Relaxed structures from a DFT study of a free-standing 3.03 nm thick (111) film of IrAl (Pm-3m); 35 atomic layers, both faces Al-terminated

They can include metastable forms, forms that only their symmetry keeps from distorting, and reference structures, such as a clean host or a free molecule. Many lattices were held, and may come from another functional.

A film (18 Al and 17 Ir atoms), relaxed in PBEsol:
35
Lattice="4.2342 0 0 2.1171 3.6669 0 0 0 44.4" pbc="T T F"
Al 4.234 2.445 7.595
Ir 0 0 8.482
Al 2.117 1.222 9.077
Ir 4.234 2.445 10.209
Al 0 0 10.966
Ir 2.117 1.222 11.879
Al 4.234 2.445 12.712
Ir 0 0 13.597
Al 2.117 1.222 14.421
Ir 4.234 2.445 15.314
Al 0 0 16.157
Ir 2.117 1.222 17.031
Al 4.234 2.445 17.885
Ir 0 0 18.753
Al 2.117 1.222 19.611
Ir 4.234 2.445 20.475
Al 0 0 21.337
Ir 2.117 1.222 22.2
Al 4.234 2.445 23.063
Ir 0 0 23.925
Al 2.117 1.222 24.789
Ir 4.234 2.445 25.647
Al 0 0 26.515
Ir 2.117 1.222 27.369
Al 4.234 2.445 28.243
Ir 0 0 29.086
Al 2.117 1.222 29.979
Ir 4.234 2.445 30.803
Al 0 0 31.688
Ir 2.117 1.222 32.521
Al 4.234 2.445 33.434
Ir 0 0 34.191
Al 2.117 1.222 35.323
Ir 4.234 2.445 35.918
Al 0 0 36.805

A film (18 Al and 17 Ir atoms), relaxed in r2SCAN:
35
Lattice="4.2342 0 0 2.1171 3.6669 0 0 0 44.4" pbc="T T F"
Al 4.234 2.445 7.592
Ir 0 0 8.465
Al 2.117 1.222 9.042
Ir 4.234 2.445 10.203
Al 0 0 10.951
Ir 2.117 1.222 11.881
Al 4.234 2.445 12.703
Ir 0 0 13.599
Al 2.117 1.222 14.416
Ir 4.234 2.445 15.318
Al 0 0 16.153
Ir 2.117 1.222 17.035
Al 4.234 2.445 17.882
Ir 0 0 18.756
Al 2.117 1.222 19.609
Ir 4.234 2.445 20.477
Al 0 0 21.337
Ir 2.117 1.222 22.2
Al 4.234 2.445 23.063
Ir 0 0 23.923
Al 2.117 1.222 24.791
Ir 4.234 2.445 25.644
Al 0 0 26.518
Ir 2.117 1.222 27.365
Al 4.234 2.445 28.247
Ir 0 0 29.082
Al 2.117 1.222 29.984
Ir 4.234 2.445 30.801
Al 0 0 31.697
Ir 2.117 1.222 32.519
Al 4.234 2.445 33.449
Ir 0 0 34.197
Al 2.117 1.222 35.358
Ir 4.234 2.445 35.935
Al 0 0 36.808
